Relaxed structures: amorphous Ta61Ge28Bi11 oxide

A learned potential made each cell by melting and quenching, and DFT then relaxed it at 0 K.

A cell of the glass, with its volume free (Bi3Ge9O70Ta19), relaxed in r2SCAN+rVV10:
101
Lattice="11.2958 0 0 0 11.2958 0 0 0 11.2958" pbc="T T T"
O 11.143 4.72 0.041
O 2.46 2.081 0.259
Ta 5.703 7.967 0.333
O 7.281 9.027 0.3
O 10.804 9.133 0.265
O 8.422 5.087 0.377
O 5.883 1.616 0.479
Ta 4.331 2.835 0.491
O 8.626 0.085 0.6
Ge 7.627 1.51 0.654
O 10.927 2.137 0.941
O 3.844 7.33 0.985
O 5.644 4.22 1.139
O 1.784 6.034 1.251
Ta 1.048 0.867 1.405
Ge 0.055 5.566 1.52
Ge 7.994 10.031 1.509
Ta 7.357 4.36 1.722
O 10.543 7.029 1.822
O 7.93 2.598 2.068
O 1.595 8.557 2.209
O 0.005 10.833 2.239
O 2.651 0.223 2.299
O 3.862 2.573 2.312
O 6.171 7.798 2.285
Ta 10.99 8.89 2.255
O 6.923 11.006 2.527
O 9.045 9.179 2.556
O 10.671 4.431 2.726
Ta 2.762 7.149 2.741
O 1.222 2.096 3.18
O 7.268 5.407 3.208
O 4.379 6.224 3.393
Ta 3.303 1.318 3.725
O 1.562 5.946 3.674
Ta 6.062 6.835 3.93
O 4.968 9.789 3.906
Ta 11.287 3.23 4.016
O 5.121 1.162 4.119
O 10.781 8.462 4.185
Ta 6.384 11.007 4.335
O 2.836 8.117 4.447
O 10.002 2.133 4.703
O 7.692 9.656 4.864
O 8.113 6.998 4.998
O 2.946 11.022 5.049
O 2.883 2.642 5.062
O 7.522 1.088 5.229
Ta 9.254 8.699 5.264
Ge 1.518 5.809 5.429
O 5.353 7.87 5.401
Ta 3.838 9.4 5.415
O 0.624 4.234 5.457
O 6.124 5.412 5.486
O 8.941 4.243 5.686
Ge 7.802 5.513 6.022
Ta 8.563 2.296 6.131
O 3.079 5.347 6.098
O 10.018 10.248 6.14
O 5.418 10.591 6.251
O 0.719 6.937 6.43
Ta 3.339 3.49 6.696
O 9.217 7.912 7.038
O 4.431 1.833 7.181
O 7.185 3.016 7.187
Bi 5.18 6.739 7.342
O 3.691 8.635 7.338
O 9.481 1.342 7.456
Ge 5.05 0.215 7.687
O 4.792 4.236 7.749
Ge 9.901 10.945 7.734
O 7.502 5.784 7.767
O 2.035 3.224 7.891
O 6.468 8.395 8.135
Bi 11.055 6.332 8.271
Ge 8.176 8.454 8.406
O 6.348 0.914 8.616
Ta 5.826 2.83 8.592
O 8.702 10.112 8.721
O 3.767 10.815 8.668
O 0.078 10.956 8.681
O 11.153 8.309 8.861
Ge 3.786 9.032 9.162
Bi 2.1 1.513 9.442
O 9.432 4.474 9.363
O 0.089 2.392 9.516
O 4.036 7.142 9.537
O 1.48 6.057 9.591
O 8.744 7.256 9.587
O 4.344 2.377 9.831
O 6.629 4.041 9.761
Ta 7.918 5.508 9.76
Ta 0.469 9.596 10.045
O 2.23 8.924 10.052
O 4.905 9.306 10.535
O 8.509 2.343 10.681
Ta 10.265 3.133 10.707
O 6.405 6.539 10.73
Ta 2.871 6.21 10.766
O 3.579 4.555 11.007
O 1.115 11.259 11.026

A cell of the glass, with its volume free (Bi4Ge8O67Ta18), relaxed in r2SCAN+rVV10:
97
Lattice="11.0108 0 0 0 11.0108 0 0 0 11.0108" pbc="T T T"
O 4.334 8.5 0.193
O 9.809 3.129 0.335
O 8.392 5.52 0.263
O 4.447 0.559 0.408
Ge 3.592 6.928 0.362
Ge 9.533 9.696 0.406
Bi 2.216 1.537 0.673
O 4.728 3.324 0.78
Bi 6.742 7.468 0.757
O 0.147 9.23 0.822
O 10.961 5.828 0.939
O 2.108 7.288 1.187
O 8.675 8.426 1.249
O 2.389 10.461 1.303
O 9.087 0.124 1.383
Ge 10 1.64 1.418
O 2.612 4.678 1.381
O 4.794 6.138 1.423
Ta 9.664 4.686 1.625
O 6.23 9.456 1.582
Ta 4.411 10.048 1.564
O 6.603 1.589 1.687
Ta 1.354 8.97 2.266
Ta 4.279 4.415 2.356
Ta 1.309 5.735 2.404
O 6.438 4.09 2.545
O 0.382 1.586 2.555
O 8.978 2.709 2.557
O 8.697 5.569 2.944
O 0.096 4.393 2.95
O 6.842 7.281 2.968
O 3.326 8.947 2.986
O 3.731 2.735 3.198
O 4.761 10.941 3.197
Ta 7.173 2.414 3.262
O 0.813 7.386 3.261
Bi 7.856 9.313 3.312
O 0.637 10.063 3.581
O 2.812 5.428 3.683
Ta 7.067 5.599 3.974
O 5.156 5.218 4.079
O 7.799 0.764 4.285
Ta 0.74 0.89 4.325
O 2.712 0.323 4.559
O 5.791 2.167 4.718
O 7.783 3.863 4.717
O 9.153 8.267 4.737
Ta 4.22 9.622 4.69
Ta 3.828 1.922 4.929
O 4.311 7.636 4.915
O 6.17 9.567 4.909
O 1.606 2.468 5.154
O 10.366 0.866 5.405
Ta 3.736 5.924 5.387
O 7.309 6.47 5.644
O 3.533 3.747 5.703
Ta 6.736 0.427 5.83
O 4.818 0.328 5.893
O 9.924 5.534 6.043
Ta 9.393 7.296 6.268
O 3.187 9.418 6.307
O 2.209 6.473 6.376
Bi 9.04 3.593 6.496
Ge 2.097 3.168 6.818
O 5.031 5.669 6.765
O 3.068 1.643 7.008
O 10.972 8.08 7.02
O 7.558 10.177 7.105
O 7.366 1.604 7.197
Ta 6.469 6.59 7.577
O 0.549 2.886 7.679
O 7.575 4.744 7.658
Ge 1.361 7.297 7.685
O 8.208 7.503 7.735
O 5.342 8.12 7.877
Ge 3.851 9.054 7.887
O 2.819 4.233 8.035
Ta 8.111 0.18 8.64
Ge 3.529 1.097 8.621
O 2.46 8.292 8.637
O 9.585 1.348 8.745
O 4.28 10.533 8.69
O 0.811 6.102 8.845
O 9.644 4.036 9.01
O 4.703 2.173 9.306
Ge 2.067 4.993 9.401
O 6.531 6.063 9.432
O 2.037 1.21 9.522
Ta 10.883 2.587 9.474
Ta 7.923 4.677 9.63
O 9.047 9.874 9.744
O 6.866 0.58 9.919
O 3.441 5.916 9.972
O 7.108 3.189 10.255
O 1.243 3.728 10.288
Ta 5.739 1.974 10.923
O 0.12 1.211 10.996

A cell of the glass, with its volume free (Bi3Ge9O70Ta19), relaxed in r2SCAN+rVV10:
101
Lattice="11.1872 0 0 0 11.1872 0 0 0 11.1872" pbc="T T T"
O 3.37 8.362 0.021
O 6.478 7.498 0.123
O 8.458 10.249 0.367
O 11.107 10.365 0.619
O 1.098 7.629 0.925
O 9.482 7.828 0.922
Ta 7.713 8.605 1.014
O 3.691 1.31 1.089
O 9.738 1.303 1.086
O 5.933 4.386 1.137
Bi 11.064 3.67 1.186
O 4.499 6.38 1.23
Ge 10.958 8.699 1.214
Bi 7.386 0.824 1.468
Ta 2.846 7.568 1.828
O 0.877 1.924 1.876
O 6.434 9.935 1.91
O 9.251 3.948 2.311
Ta 10.998 0.375 2.479
O 3.638 3.46 2.541
O 4.032 8.881 2.496
Ta 4.797 4.971 2.651
O 7.456 7.889 2.75
O 1.713 11.037 2.713
Ta 2.887 1.344 2.812
O 2.92 5.828 2.781
O 0.717 4.489 2.931
O 10.784 9.413 2.877
O 8.779 0.107 3.093
O 7.092 2.295 3.086
Ta 5.72 8.686 3.331
O 1.803 7.984 3.392
Ta 8.12 3.692 3.723
O 6.582 4.858 3.734
O 4.28 0.614 3.779
O 5.199 6.853 3.773
Ta 2.256 4.292 3.989
O 2.159 2.438 4.248
O 11 0.923 4.262
Ge 0.412 8.502 4.261
O 4.251 4.687 4.603
O 10.336 7.325 4.567
Ge 8.353 0.559 4.76
O 5.632 9.497 4.934
O 8.742 2.308 5.066
O 6.718 0.53 5.261
O 8.926 4.757 5.279
O 0.697 9.833 5.33
Ta 5.703 5.839 5.477
O 1.819 5.212 5.575
Ta 4.867 0.158 5.653
O 7.285 6.822 5.652
O 3.233 10.393 5.843
O 9.366 10.848 5.841
Ta 9.292 6.607 6.007
O 4.485 1.979 6.104
O 1.81 7.841 6.141
Ta 11.158 0.347 6.193
O 4.357 6.666 6.533
O 1.177 1.837 6.59
O 6.245 4.274 6.553
Ge 2.615 6.359 6.639
Ge 2.125 9.466 6.809
O 9.267 8.28 6.937
O 10.9 6.222 6.972
Bi 8.538 3.325 7.115
Ge 5.13 3.05 7.325
O 3.632 4.2 7.362
O 0.966 10.555 7.592
O 5.112 11.115 7.602
O 10.227 1.29 7.656
O 8.465 5.642 7.706
O 6.644 2.007 7.842
O 10.687 3.791 7.794
O 7.648 10.265 7.98
O 3.108 8.876 8.217
O 2.01 6.005 8.303
Ta 0.657 2.302 8.363
Ge 0.212 5.365 8.422
Ge 8.874 9.135 8.368
Ta 6.507 0.312 8.838
O 2.553 2.194 8.947
O 4.819 3.158 9.144
Ta 3.14 4.363 9.197
Ge 8.673 6.221 9.336
O 10.11 9.954 9.294
O 1.147 4.099 9.428
O 8.284 7.923 9.525
O 4.445 5.767 9.705
O 8.275 0.943 9.809
O 10.366 5.932 9.768
Ta 3.867 9.482 9.818
O 5.694 9.823 9.821
O 0.055 1.495 10.021
O 3.131 11.145 10.109
O 7.498 5.289 10.232
O 5.655 1.136 10.421
Ta 3.859 1.767 10.45
Ta 9.867 0.249 10.475
O 3.286 3.583 10.977
Ta 5.785 5.748 11.012

A cell of the glass, with its volume free (Bi3Ge9O70Ta19), relaxed in r2SCAN+rVV10:
101
Lattice="11.1736 0 0 0 11.1736 0 0 0 11.1736" pbc="T T T"
O 1.088 2.883 0.158
O 3.445 4.411 0.175
Ta 1.643 4.729 0.429
Ta 10.335 3.018 0.481
Ge 1.824 10.425 0.458
O 1.308 6.819 0.571
O 2.523 8.807 0.598
O 0.06 10.71 0.625
O 9.73 8.654 0.741
O 6.969 9.216 0.699
Ta 6.935 0.287 0.752
O 5.977 4.41 0.835
O 8.819 4.168 1.063
O 2.906 0.317 1.376
O 7.689 1.825 1.542
Ta 7.515 5.307 1.571
O 10.378 1.616 1.705
O 0.048 4.437 1.869
O 8.543 6.847 2.033
O 8.728 10.734 1.976
Ta 8.332 8.725 2.209
O 2.294 5.576 2.289
Ta 1.74 7.733 2.369
O 6.287 0.018 2.527
O 2.752 2.905 2.507
O 0.911 9.425 2.618
Ta 10.765 11.021 2.648
Ge 2.682 1.198 2.893
Ta 7.887 0.988 3.342
O 3.263 7.95 3.27
O 1.073 0.747 3.421
O 7.042 5.045 3.377
Ge 2.634 4.332 3.512
Ge 11.037 5.086 3.498
O 0.142 6.878 3.497
O 7.049 8.588 3.511
O 9.79 9.154 3.484
O 9.64 0.549 4.046
O 3.915 0.908 4.079
O 7.783 2.617 4.221
O 9.63 4.549 4.329
O 4.114 4.656 4.321
O 1.153 4.366 4.466
Ge 7.937 4.284 4.688
Bi 5.253 8.932 4.663
O 7.142 0.061 4.902
Ta 10.357 8.172 5.043
O 5.603 6.906 5.216
Ge 4.269 5.873 5.594
O 0.9 8.431 5.604
O 9.318 6.834 5.699
Ta 4.357 1.566 5.883
O 2.613 2.473 5.87
O 5.78 2.741 5.871
O 2.747 6.64 5.945
O 9.538 9.521 6.191
O 7.445 4.64 6.346
Ta 8.023 10.622 6.41
O 4.892 11.046 6.417
O 6.711 9.137 6.466
O 0.277 1.017 6.827
O 4.085 8.645 6.906
Ge 1.295 2.425 7.003
O 4.59 4.941 7.013
O 8.807 1.09 7.053
Ta 2.157 8.057 7.118
O 1.8 9.992 7.283
Bi 7.83 6.532 7.395
O 0.576 3.947 7.486
Ta 5.771 3.635 7.739
O 4.468 2.082 7.807
O 0.72 6.911 7.793
Ta 5.278 9.76 7.937
O 7.126 10.872 8.193
O 9.489 5.63 8.364
Ta 0.851 11.103 8.403
O 1.863 1.699 8.531
O 7.221 2.611 8.565
Ta 0.118 5.344 8.664
Ta 8.402 1.204 8.91
O 6.396 5.274 8.878
O 10.155 0.078 8.965
O 2.71 8.166 8.971
O 4.358 10.828 9.058
O 5.912 8.412 9.193
O 4.744 3.675 9.442
O 0.227 9.254 9.428
O 8.576 8.445 9.553
O 1.897 5.658 9.752
Bi 3.736 1.609 9.913
O 1.983 11.068 10.031
O 9.484 2.338 10.108
Ge 7.064 8.14 10.446
Ta 9.88 9.679 10.365
O 10.948 4.741 10.49
Ta 5.165 5.201 10.516
Ge 2.527 7.332 10.453
O 8.335 11.094 10.525
O 5.759 1.056 10.8
O 4.195 6.82 10.791
O 6.856 6.53 11.157

A cell of the glass, with its volume free (Bi4Ge8O67Ta18), relaxed in r2SCAN+rVV10:
97
Lattice="11.1942 0 0 0 11.1942 0 0 0 11.1942" pbc="T T T"
Ge 4.793 10.641 0.006
O 8.915 10.028 0.086
O 10.088 4.272 0.23
O 3.097 6.346 0.17
Ge 2.652 4.615 0.298
Bi 5.522 2.937 0.447
O 0.569 10.497 0.384
Ta 2.823 8.108 0.79
Bi 10.164 0.523 1.085
O 9.983 7.023 1.1
O 7.843 5.415 1.16
O 3.327 3.224 1.273
O 1.297 5.007 1.442
Ta 8.74 8.45 1.43
O 5.357 10.906 1.613
Ge 11.003 4.172 1.734
O 6.936 8.705 1.664
O 1.37 8.023 1.909
O 4.184 8.442 1.921
O 10.96 2.466 2.262
O 9.593 9.794 2.452
Ge 8.424 5.608 2.792
O 5.019 4.151 2.964
O 2.003 10.264 3.028
O 9.943 4.743 3.079
Ta 5.776 9.624 3.081
O 8.617 7.336 3.238
O 3.568 1.237 3.298
Ta 3.357 3.028 3.279
O 1.589 3.417 3.542
Ta 1.277 8.626 3.807
O 7.357 10.49 3.765
O 9.875 0.802 3.871
O 6.024 8.042 4.111
O 7.285 5.549 4.213
Ta 11.192 2.258 4.28
O 4.465 10.219 4.276
O 10.803 9.053 4.432
Ta 9.219 10.235 4.397
Ge 2.842 11.112 4.362
O 1.785 7.003 4.511
O 1.223 1.016 4.716
O 6.847 2.944 4.742
Ta 5.508 4.513 4.792
Ge 7.478 7.433 4.848
O 3.918 3.417 5.11
O 4.503 5.991 5.272
O 8.442 8.777 5.444
O 2.212 9.54 5.357
O 0.351 3.818 5.517
O 9.595 2.599 5.636
Bi 2.392 5.414 5.908
O 3.375 0.598 5.991
Ge 7.851 2.482 6.044
O 9.762 10.854 6.24
O 9.192 5.795 6.533
O 6.891 6.941 6.472
Ta 10.244 4.256 6.831
Bi 3.662 8.949 6.774
O 5.943 4.307 6.853
O 7.138 1.244 7.045
O 8.272 3.686 7.312
O 0.5 5.544 7.43
O 2.384 7.337 7.37
O 10.817 8.243 7.426
O 1.606 2.118 7.631
Ta 7.417 5.506 7.56
Ge 9.919 9.76 7.555
Ta 3.115 0.937 7.765
O 3.239 4.912 7.981
O 4.428 2.369 8.088
O 2.463 10.234 8.074
O 4.882 11.126 8.239
O 8.372 9.273 8.266
Ta 0.726 7.158 8.428
O 10.57 3.383 8.476
Ta 4.814 4.327 8.585
Ta 6.161 1.249 8.681
O 5.92 5.863 8.788
O 10.932 10.456 8.855
O 8.41 5.524 9.215
Ta 0.776 2.5 9.378
O 6.365 3.012 9.541
O 7.411 0.247 9.691
O 2.119 0.91 9.696
O 10.832 6.462 9.823
O 1.53 8.345 9.888
Ta 1.333 10.305 9.893
Ta 7.642 9.505 9.973
O 1.679 3.892 10.197
O 5.769 9.437 10.319
O 10.843 1.615 10.526
O 4.283 4.254 10.498
O 4.929 1.098 10.558
O 8.174 7.747 10.692
Ta 9.277 5.908 10.837
O 3.186 9.881 11.009

A cell of the glass, with its volume free (Bi3Ge9O70Ta19), relaxed in r2SCAN+rVV10:
101
Lattice="11.1619 0 0 0 11.1619 0 0 0 11.1619" pbc="T T T"
O 2.164 6.474 0.037
O 10.953 4.924 0.148
Ta 3.88 5.764 0.058
O 3.013 9.536 0.153
Bi 10.87 11.157 0.207
O 4.934 7.381 0.4
O 5.767 4.613 0.492
Ge 7.108 0.649 0.717
O 6.541 2.316 0.808
Ge 6.63 7.276 0.773
Ta 0.385 6.61 0.935
O 1.619 2.053 1.012
O 7.669 8.722 0.972
O 8.715 0.588 1.38
O 5.943 10.827 1.515
O 9.753 6.846 1.702
O 0.978 8.36 1.733
O 4.016 2.112 1.832
O 3.914 5.222 1.892
Ge 9.024 8.355 2.039
Ta 2.486 9.366 1.959
O 1.389 10.945 2.084
Ta 4.975 3.638 2.245
O 9.981 9.803 2.312
Ge 2.519 1.203 2.421
O 6.682 6.621 2.424
O 0.993 5.953 2.582
O 3.697 10.91 2.725
O 3.363 8.269 3.207
Ta 9.237 0.143 3.306
O 10.508 1.446 3.312
Ta 5.586 10.797 3.375
O 6.236 3.166 3.579
O 7.376 0.314 3.661
O 8.396 8.273 3.689
O 2.052 1.838 3.918
O 3.918 3.806 3.938
O 5.649 9.046 3.939
O 0.787 4.08 4.317
Ta 7.009 6.959 4.308
Ta 0.943 5.94 4.491
O 7.684 5.316 4.609
O 10.822 7.448 4.558
O 5.049 0.924 4.73
Ta 0.39 2.247 4.94
O 2.537 6.74 4.983
O 9.491 10.324 4.961
Ta 3.899 8.25 5.102
Ta 5.056 3.107 5.234
O 5.361 6.933 5.271
O 3.161 10.03 5.268
O 9.758 2.553 5.506
Ta 9.625 8.528 5.502
O 0.688 0.484 5.645
O 8.061 7.628 5.968
O 6.867 2.742 6.348
Bi 8.657 4.245 6.342
O 5.078 4.633 6.337
O 0.123 5.517 6.281
Ta 4.072 0.231 6.381
O 3.851 2.152 6.405
O 5.197 9.584 6.365
O 1.034 2.957 6.706
O 3.631 7.629 7.029
O 10.655 8.974 7.072
O 2.764 5.056 7.543
Ta 4.438 6.005 7.507
O 5.591 0.52 7.602
Bi 0.41 11.138 7.634
O 2.695 0 7.699
Ta 0.949 4.543 7.693
Ge 6.672 1.877 7.871
Ge 5.852 9.181 7.932
O 7.315 5.085 8.062
O 6.122 7.422 8.078
O 7.538 9.622 8.087
O 8.311 1.242 8.162
O 10.168 4.161 8.345
O 9.187 7.306 8.591
O 0.691 6.4 8.686
Ge 7.6 6.6 8.813
Ta 10.979 7.968 8.906
O 1.373 9.312 8.938
O 4.59 9.576 9.084
Ge 8.273 10.869 9.054
O 6.012 2.83 9.195
O 4.538 5.769 9.352
O 1.109 3.334 9.452
O 9.834 10.27 9.518
Ta 2.958 10.393 9.619
O 1.346 0.527 9.945
O 3.719 0.972 10.114
O 7.062 0.079 10.248
Ta 10.211 3.647 10.158
Ta 2.398 2.323 10.51
O 8.377 3.905 10.511
O 10.198 1.855 10.566
Ge 6.696 3.521 10.644
O 7.412 6.521 10.56
O 3.407 3.851 10.766
O 10.87 7.967 10.758
